Relaxed structures: Fm-3m NiO(100) on C2/m SrBi2O4(100)

3 cells of NiO(100) on 2 of SrBi2O4(100), with [01-1] along [001]; the film is strained by +2.9% and −1.5% in the plane and −0.2% along its normal. The learned potential PET-MAD placed the film on the substrate, for up to three pairs of terminations. DFT then relaxed up to 6 Å on each side of the interface, with the rest of the substrate held and the rest of the film rigid, and the same atoms of each slab alone.

The strained slab of Fm-3m NiO(100) alone (54 Ni and 54 O atoms), relaxed in r2SCAN+rVV10:
108
Lattice="0 6.0357 0 -8.6748 0 0 0 0 30.24" pbc="T T F"
O -7.941 0.87 6.839
O -5.051 0.87 6.838
O -2.158 0.87 6.838
O -7.942 3.888 6.839
O -5.049 3.888 6.838
O -2.159 3.888 6.838
Ni -6.496 2.383 6.854
Ni -3.604 2.382 6.854
Ni -0.713 2.383 6.854
Ni -6.496 5.4 6.854
Ni -3.604 5.401 6.854
Ni -0.713 5.401 6.854
Ni -7.941 0.863 8.886
Ni -5.049 0.863 8.886
Ni -2.158 0.863 8.886
O -6.495 2.37 8.901
O -3.604 2.37 8.901
O -0.712 2.37 8.9
Ni -7.941 3.881 8.886
Ni -5.05 3.881 8.886
Ni -2.158 3.881 8.886
O -6.495 5.388 8.901
O -3.604 5.388 8.901
O -0.712 5.388 8.9
O -7.94 0.861 10.975
O -5.049 0.861 10.975
O -2.157 0.861 10.975
Ni -6.494 2.37 10.971
Ni -3.603 2.369 10.971
Ni -0.711 2.37 10.971
O -7.94 3.878 10.975
O -5.048 3.878 10.975
O -2.157 3.878 10.975
Ni -6.494 5.387 10.971
Ni -3.603 5.388 10.971
Ni -0.711 5.387 10.971
Ni -7.939 0.862 13.051
Ni -5.048 0.862 13.051
Ni -2.156 0.862 13.051
O -6.493 2.37 13.051
O -3.602 2.37 13.051
O -0.71 2.37 13.051
Ni -7.939 3.879 13.051
Ni -5.048 3.879 13.051
Ni -2.156 3.879 13.051
O -6.493 5.388 13.051
O -3.602 5.388 13.051
O -0.71 5.388 13.051
O -7.939 0.856 15.121
O -5.048 0.856 15.121
O -2.156 0.856 15.121
Ni -6.493 2.365 15.121
Ni -3.602 2.365 15.121
Ni -0.71 2.365 15.121
O -7.939 3.874 15.121
O -5.048 3.874 15.121
O -2.156 3.874 15.121
Ni -6.493 5.383 15.121
Ni -3.602 5.383 15.121
Ni -0.71 5.383 15.121
Ni -7.939 0.851 17.192
Ni -5.048 0.851 17.192
Ni -2.156 0.851 17.192
O -6.493 2.36 17.192
O -3.602 2.36 17.192
O -0.71 2.36 17.192
Ni -7.939 3.869 17.192
Ni -5.048 3.869 17.192
Ni -2.156 3.869 17.192
O -6.493 5.378 17.192
O -3.602 5.378 17.192
O -0.71 5.378 17.192
O -7.941 0.852 19.275
O -5.049 0.852 19.275
O -2.157 0.852 19.275
Ni -6.494 2.361 19.292
Ni -3.603 2.361 19.292
Ni -0.711 2.361 19.292
O -7.94 3.869 19.275
O -5.048 3.869 19.275
O -2.157 3.869 19.275
Ni -6.494 5.378 19.292
Ni -3.603 5.378 19.292
Ni -0.711 5.378 19.292
Ni -7.942 0.852 21.386
Ni -5.05 0.852 21.386
Ni -2.159 0.852 21.386
O -6.496 2.361 21.368
O -3.604 2.361 21.368
O -0.713 2.361 21.368
Ni -7.942 3.87 21.386
Ni -5.051 3.87 21.386
Ni -2.159 3.87 21.386
O -6.497 5.378 21.366
O -3.605 5.378 21.366
O -0.714 5.378 21.366
O -7.942 0.852 23.489
O -5.051 0.852 23.489
O -2.159 0.852 23.489
Ni -6.496 2.361 23.475
Ni -3.605 2.361 23.475
Ni -0.713 2.361 23.475
O -7.942 3.87 23.489
O -5.05 3.87 23.489
O -2.159 3.87 23.489
Ni -6.496 5.379 23.473
Ni -3.604 5.379 23.473
Ni -0.713 5.379 23.473
